Relaxed structures: P63mc MoN(10-10) on Im-3m W(110)

2 cells of MoN(10-10) on 9 of W(110), with [1-21-3] along [1-12]; the film is strained by +2.2% and −3.9% in the plane and +1.7% along its normal. The learned potential PET-MAD placed the film on the substrate, for up to three pairs of terminations. DFT then relaxed up to 6 Å on each side of the interface, with the rest of the substrate held and the rest of the film rigid, and the same atoms of each slab alone.

The interface (48 Mo, 48 N and 54 W atoms), relaxed in r2SCAN+rVV10:
150
Lattice="0 7.7376 0 -8.2069 0 0 0 0 40.32" pbc="T T F"
W -7.294 1.292 6.747
W -4.559 1.292 6.747
W -1.823 1.292 6.747
W -8.206 3.872 6.747
W -5.47 3.872 6.747
W -2.735 3.872 6.747
W -6.382 6.451 6.747
W -3.647 6.451 6.747
W -0.911 6.451 6.747
W -8.206 0.001 8.898
W -5.47 0.001 8.898
W -2.734 0.001 8.898
W -6.382 2.58 8.898
W -3.646 2.58 8.898
W -0.911 2.58 8.898
W -7.294 5.16 8.898
W -4.558 5.16 8.898
W -1.823 5.16 8.898
W -7.295 1.29 11.126
W -4.559 1.29 11.126
W -1.824 1.29 11.126
W -5.471 3.869 11.126
W -2.736 3.869 11.126
W 0 3.869 11.126
W -6.383 6.448 11.126
W -3.647 6.448 11.126
W -0.912 6.448 11.126
W -2.733 0 13.364
W -0.003 0.005 13.359
W -6.382 2.58 13.36
W -3.65 2.581 13.357
W -0.909 2.578 13.356
W -7.295 5.166 13.356
W -4.559 5.163 13.359
W -1.823 5.165 13.357
W -5.467 7.735 13.355
W -7.288 1.287 15.58
W -4.557 1.278 15.584
W -1.831 1.296 15.599
W -5.476 3.88 15.58
W -2.729 3.854 15.564
W -0.007 3.881 15.585
W -3.639 6.449 15.605
W -0.911 6.446 15.601
W -6.394 6.463 15.586
W -0.053 0.042 17.828
W -6.394 2.591 17.801
W -3.723 2.589 17.772
W -0.812 2.619 17.806
W -4.529 5.146 17.775
W -1.87 5.096 17.815
W -2.662 0.048 17.9
W -7.23 5.216 17.872
W -5.436 7.71 17.853
N -3.091 1.658 19.512
N -1.215 3.801 19.522
N -7.207 5.607 19.803
N -5.227 7.68 19.846
Mo -5.155 1.967 20.142
Mo -1.056 5.878 20.117
Mo -3.268 3.769 20.185
Mo -7.274 7.712 20.222
Mo -1.139 1.794 20.449
Mo -7.433 3.669 20.472
Mo -5.223 5.716 20.539
Mo -3.23 7.596 20.61
N -5.207 3.698 21.236
N -3.083 5.611 21.223
N -7.171 1.734 21.27
N -1.042 7.592 21.275
N -2.248 2.848 22.007
N -4.242 0.889 22.138
N -0.202 4.766 22.052
N -6.341 6.705 22.136
Mo -6.316 4.701 22.732
Mo -2.158 0.877 22.798
Mo -0.172 2.762 22.776
Mo -4.273 6.62 22.782
Mo -4.24 2.779 23.023
Mo -2.178 4.731 23.039
Mo -0.14 6.643 23.032
Mo -6.268 0.869 23.069
N -0.18 0.898 23.776
N -6.343 2.858 23.776
N -4.291 4.771 23.767
N -2.231 6.716 23.759
N -3.146 1.736 24.542
N -7.253 5.587 24.539
N -1.108 3.669 24.574
N -5.205 7.54 24.598
Mo -5.205 1.811 25.279
Mo -3.238 3.722 25.286
Mo -1.101 5.679 25.279
Mo -7.341 7.59 25.286
Mo -1.188 1.785 25.561
Mo -7.256 3.745 25.567
Mo -5.292 5.654 25.561
Mo -3.153 7.614 25.567
N -7.253 1.732 26.279
N -5.192 3.672 26.315
N -3.15 5.601 26.279
N -1.088 7.54 26.315
N -4.311 0.944 27.071
N -2.239 2.837 27.074
N -0.208 4.813 27.071
N -6.343 6.706 27.074
Mo -2.236 0.827 27.819
Mo -0.099 2.822 27.804
Mo -6.34 4.696 27.819
Mo -4.202 6.691 27.804
Mo -6.339 0.83 28.077
Mo -4.2 2.824 28.091
Mo -2.236 4.699 28.077
Mo -0.097 6.692 28.091
N -0.2 0.931 28.828
N -6.308 2.817 28.824
N -4.304 4.8 28.828
N -2.204 6.686 28.824
N -3.151 1.757 29.603
N -1.092 3.692 29.581
N -7.255 5.625 29.603
N -5.196 7.561 29.581
Mo -5.257 1.78 30.415
Mo -3.163 3.744 30.387
Mo -1.153 5.649 30.415
Mo -7.266 7.612 30.387
Mo -7.327 3.761 30.545
Mo -3.223 7.63 30.545
Mo -1.161 1.833 30.554
Mo -5.265 5.702 30.554
N -7.285 1.788 31.277
N -5.232 3.722 31.273
N -3.181 5.657 31.277
N -1.129 7.59 31.273
N -4.218 0.835 32.239
N -0.115 4.703 32.239
N -2.205 2.816 32.251
N -6.309 6.685 32.251
Mo -2.126 0.843 32.809
Mo -0.124 2.705 32.817
Mo -6.229 4.712 32.809
Mo -4.228 6.574 32.817
Mo -6.317 0.953 32.856
Mo -4.41 2.797 32.878
Mo -2.213 4.822 32.856
Mo -0.307 6.666 32.878
N -0.098 0.792 33.593
N -6.331 2.812 33.618
N -4.202 4.661 33.593
N -2.228 6.681 33.618

The strained slab of P63mc MoN(10-10) alone (48 Mo and 48 N atoms), relaxed in r2SCAN+rVV10:
96
Lattice="0 7.7376 0 -8.2069 0 0 0 0 26.88" pbc="T T F"
N -3.191 1.716 6.522
N -1.075 3.591 6.458
N -7.295 5.585 6.522
N -5.178 7.46 6.458
Mo -3.006 3.639 7.202
Mo -7.11 7.508 7.202
Mo -5.267 1.586 7.276
Mo -1.165 1.725 7.344
Mo -7.306 3.713 7.325
Mo -1.164 5.455 7.276
Mo -5.268 5.594 7.344
Mo -3.202 7.582 7.325
N -5.206 3.602 7.832
N -1.102 7.47 7.832
N -7.315 1.707 7.947
N -3.212 5.576 7.947
N -4.24 0.763 8.877
N -2.19 2.703 8.876
N -0.136 4.631 8.877
N -6.293 6.572 8.876
Mo -2.162 0.717 9.565
Mo -0.114 2.659 9.591
Mo -6.265 4.585 9.565
Mo -4.218 6.528 9.591
Mo -6.278 0.746 9.717
Mo -4.201 2.702 9.688
Mo -2.174 4.614 9.717
Mo -0.098 6.571 9.687
N -6.327 2.744 10.549
N -2.224 6.613 10.549
N -0.179 0.804 10.551
N -4.282 4.673 10.551
N -3.147 1.638 11.285
N -1.117 3.592 11.35
N -7.251 5.507 11.285
N -5.22 7.461 11.35
Mo -5.205 1.716 12.037
Mo -3.238 3.627 12.045
Mo -1.102 5.584 12.037
Mo -7.341 7.495 12.045
Mo -1.189 1.69 12.32
Mo -7.256 3.65 12.326
Mo -5.292 5.559 12.32
Mo -3.153 7.519 12.326
N -7.253 1.637 13.037
N -3.15 5.506 13.037
N -5.192 3.577 13.074
N -1.089 7.446 13.074
N -4.311 0.849 13.829
N -2.24 2.742 13.832
N -0.208 4.718 13.829
N -6.343 6.611 13.832
Mo -2.236 0.732 14.577
Mo -0.099 2.727 14.562
Mo -6.34 4.601 14.577
Mo -4.202 6.596 14.562
Mo -6.339 0.735 14.835
Mo -4.201 2.729 14.85
Mo -2.236 4.604 14.835
Mo -0.097 6.597 14.85
N -0.2 0.836 15.587
N -6.308 2.722 15.582
N -4.304 4.705 15.587
N -2.204 6.591 15.582
N -1.093 3.597 16.339
N -5.196 7.466 16.339
N -3.151 1.662 16.361
N -7.255 5.53 16.361
Mo -3.163 3.649 17.145
Mo -7.266 7.517 17.145
Mo -5.257 1.685 17.173
Mo -1.154 5.554 17.173
Mo -1.162 1.738 17.312
Mo -7.327 3.667 17.304
Mo -5.265 5.607 17.312
Mo -3.223 7.535 17.304
N -7.285 1.693 18.036
N -5.233 3.627 18.032
N -3.181 5.562 18.036
N -1.129 7.495 18.032
N -4.218 0.74 18.998
N -2.205 2.721 19.009
N -0.115 4.608 18.998
N -6.309 6.59 19.009
Mo -2.126 0.748 19.568
Mo -6.317 0.858 19.615
Mo -0.125 2.61 19.575
Mo -4.41 2.702 19.637
Mo -6.229 4.617 19.568
Mo -2.213 4.727 19.615
Mo -4.228 6.479 19.575
Mo -0.307 6.571 19.637
N -0.098 0.697 20.352
N -6.332 2.717 20.377
N -4.202 4.566 20.352
N -2.228 6.585 20.377

The interface (48 Mo, 48 N and 54 W atoms), relaxed in r2SCAN+rVV10:
150
Lattice="0 7.7376 0 -8.2069 0 0 0 0 40.32" pbc="T T F"
W -7.294 1.292 6.743
W -4.559 1.292 6.743
W -1.823 1.292 6.743
W -8.206 3.872 6.743
W -5.47 3.872 6.743
W -2.735 3.872 6.743
W -6.382 6.451 6.743
W -3.647 6.451 6.743
W -0.911 6.451 6.743
W -8.206 0.001 8.894
W -5.47 0.001 8.894
W -2.734 0.001 8.894
W -6.382 2.58 8.894
W -3.646 2.58 8.894
W -0.911 2.58 8.894
W -7.294 5.16 8.894
W -4.558 5.16 8.894
W -1.823 5.16 8.894
W -7.295 1.29 11.122
W -4.559 1.29 11.122
W -1.824 1.29 11.122
W -5.471 3.869 11.122
W -2.736 3.869 11.122
W 0 3.869 11.122
W -6.383 6.448 11.122
W -3.647 6.448 11.122
W -0.912 6.448 11.122
W -6.386 2.581 13.352
W -3.645 2.578 13.353
W -0.913 2.578 13.356
W -7.293 5.154 13.355
W -4.562 5.159 13.36
W -1.829 5.161 13.351
W -5.472 7.731 13.352
W -2.736 7.733 13.354
W 0.001 7.73 13.352
W -7.287 1.278 15.581
W -4.567 1.304 15.56
W -1.818 1.279 15.575
W -5.466 3.863 15.595
W -2.738 3.882 15.581
W -0.007 3.871 15.576
W -6.384 6.449 15.598
W -3.656 6.447 15.603
W -0.903 6.434 15.581
W -2.766 0.014 17.771
W -5.425 0.064 17.813
W -6.486 2.54 17.805
W -3.572 2.572 17.765
W -0.902 2.567 17.796
W -7.244 5.12 17.823
W -4.634 5.108 17.899
W -1.857 5.187 17.854
W -0.063 7.68 17.863
N -6.073 1.351 19.524
N -4.204 3.502 19.5
N -2.067 5.21 19.847
N -0.087 7.294 19.795
Mo -2.133 3.185 20.137
Mo -6.235 7.012 20.114
Mo -4.025 1.392 20.186
Mo -0.018 5.192 20.227
Mo -6.157 3.373 20.422
Mo -8.063 1.486 20.47
Mo -2.075 7.179 20.524
Mo -4.068 5.293 20.612
N -2.085 1.455 21.238
N -4.21 7.283 21.212
N -0.127 3.424 21.255
N -6.253 5.301 21.281
N -5.037 2.31 21.99
N -7.103 0.397 22.053
N -3.057 4.27 22.14
N -0.938 6.188 22.122
Mo -0.996 0.447 22.738
Mo -7.107 2.407 22.752
Mo -5.147 4.275 22.819
Mo -3.008 6.283 22.766
Mo -5.116 0.433 23.015
Mo -3.055 2.379 23.033
Mo -1.032 4.291 23.044
Mo -7.153 6.253 23.045
N -5.054 6.185 23.744
N -3.014 0.384 23.769
N -0.944 2.305 23.758
N -7.124 4.258 23.78
N -6.208 1.513 24.546
N -4.122 3.399 24.561
N -2.107 5.379 24.569
N -0.02 7.288 24.555
Mo -4.14 1.398 25.285
Mo -2.003 3.393 25.27
Mo -0.037 5.267 25.285
Mo -6.106 7.261 25.27
Mo -0.036 1.401 25.543
Mo -4.14 5.27 25.543
Mo -6.104 3.394 25.558
Mo -2.001 7.263 25.558
N -2.113 1.516 26.292
N -0.042 3.408 26.292
N -6.217 5.384 26.292
N -4.145 7.277 26.292
N -7.096 0.374 27.049
N -2.993 4.243 27.049
N -5.052 2.302 27.085
N -0.948 6.17 27.085
Mo -0.954 0.447 27.794
Mo -7.193 2.358 27.802
Mo -5.057 4.316 27.794
Mo -3.09 6.227 27.802
Mo -5.144 0.421 28.077
Mo -3.005 2.381 28.083
Mo -1.041 4.29 28.077
Mo -7.109 6.25 28.083
N -3.03 0.392 28.803
N -0.955 2.314 28.839
N -7.133 4.261 28.803
N -5.059 6.183 28.839
N -6.185 1.456 29.589
N -4.161 3.423 29.586
N -2.081 5.325 29.589
N -0.058 7.292 29.586
Mo -4.076 1.464 30.401
Mo -2.098 3.338 30.39
Mo -8.18 5.332 30.401
Mo -6.202 7.207 30.39
Mo -8.143 1.426 30.544
Mo -6.169 3.307 30.54
Mo -4.04 5.295 30.544
Mo -2.066 7.176 30.54
N -2.045 1.417 31.259
N -0.029 3.39 31.277
N -6.148 5.286 31.259
N -4.133 7.259 31.277
N -5.123 2.385 32.212
N -1.019 6.254 32.212
N -7.15 0.421 32.278
N -3.046 4.29 32.278
Mo -1.038 0.519 32.816
Mo -3.03 2.287 32.826
Mo -7.198 2.398 32.807
Mo -5.141 4.388 32.816
Mo -7.134 6.156 32.826
Mo -3.094 6.267 32.807
Mo -4.935 0.429 32.896
Mo -0.832 4.298 32.896
N -3.02 0.429 33.62
N -1.043 2.432 33.584
N -7.123 4.298 33.62
N -5.146 6.301 33.584

The strained slab of P63mc MoN(10-10) alone (48 Mo and 48 N atoms), relaxed in r2SCAN+rVV10:
96
Lattice="0 7.7376 0 -8.2069 0 0 0 0 28" pbc="T T F"
N -4.166 3.52 7.019
N -0.063 7.388 7.019
N -6.147 1.52 7.075
N -2.044 5.389 7.075
Mo -4.084 1.657 7.814
Mo -2.24 3.46 7.775
Mo -8.188 5.526 7.814
Mo -6.343 7.329 7.775
Mo -8.164 1.524 7.895
Mo -6.164 3.392 7.884
Mo -4.061 5.393 7.895
Mo -2.061 7.26 7.884
N -0.048 3.51 8.413
N -4.152 7.379 8.413
N -2.025 1.524 8.489
N -6.129 5.393 8.489
N -7.15 0.54 9.439
N -5.112 2.479 9.424
N -3.046 4.409 9.439
N -1.009 6.348 9.424
Mo -1.028 0.579 10.144
Mo -7.191 2.522 10.123
Mo -5.131 4.448 10.144
Mo -3.087 6.391 10.123
Mo -5.124 0.553 10.252
Mo -3.089 2.485 10.262
Mo -1.021 4.422 10.252
Mo -7.192 6.354 10.262
N -3.013 0.501 11.111
N -0.968 2.433 11.098
N -7.116 4.37 11.112
N -5.071 6.302 11.098
N -6.217 1.615 11.864
N -4.113 3.502 11.881
N -2.114 5.484 11.864
N -0.01 7.371 11.881
Mo -4.144 1.505 12.606
Mo -2.006 3.499 12.591
Mo -0.04 5.374 12.606
Mo -6.109 7.368 12.591
Mo -0.04 1.508 12.864
Mo -6.108 3.501 12.879
Mo -4.143 5.376 12.864
Mo -2.005 7.37 12.879
N -2.117 1.622 13.613
N -0.045 3.515 13.613
N -6.22 5.491 13.613
N -4.148 7.384 13.613
N -7.099 0.481 14.37
N -5.055 2.408 14.406
N -2.996 4.35 14.37
N -0.952 6.277 14.406
Mo -0.957 0.554 15.115
Mo -7.197 2.465 15.123
Mo -5.061 4.422 15.115
Mo -3.093 6.333 15.123
Mo -5.148 0.528 15.398
Mo -3.009 2.488 15.404
Mo -1.044 4.397 15.398
Mo -7.112 6.357 15.404
N -3.033 0.499 16.124
N -7.136 4.368 16.124
N -0.959 2.421 16.16
N -5.062 6.29 16.16
N -6.188 1.563 16.91
N -4.164 3.53 16.907
N -2.085 5.432 16.91
N -0.061 7.398 16.907
Mo -4.079 1.57 17.722
Mo -2.102 3.445 17.711
Mo -8.183 5.439 17.722
Mo -6.205 7.314 17.711
Mo -8.146 1.532 17.865
Mo -6.173 3.413 17.861
Mo -4.043 5.401 17.865
Mo -2.069 7.282 17.861
N -2.048 1.524 18.58
N -0.033 3.497 18.598
N -6.152 5.393 18.58
N -4.136 7.366 18.598
N -5.126 2.492 19.533
N -1.023 6.36 19.533
N -7.153 0.528 19.599
N -3.05 4.396 19.599
Mo -1.041 0.625 20.137
Mo -3.034 2.393 20.147
Mo -7.201 2.505 20.128
Mo -5.145 4.494 20.137
Mo -7.137 6.262 20.147
Mo -3.098 6.374 20.128
Mo -4.939 0.536 20.217
Mo -0.835 4.405 20.217
N -3.023 0.536 20.941
N -1.046 2.539 20.905
N -7.127 4.405 20.941
N -5.15 6.408 20.905
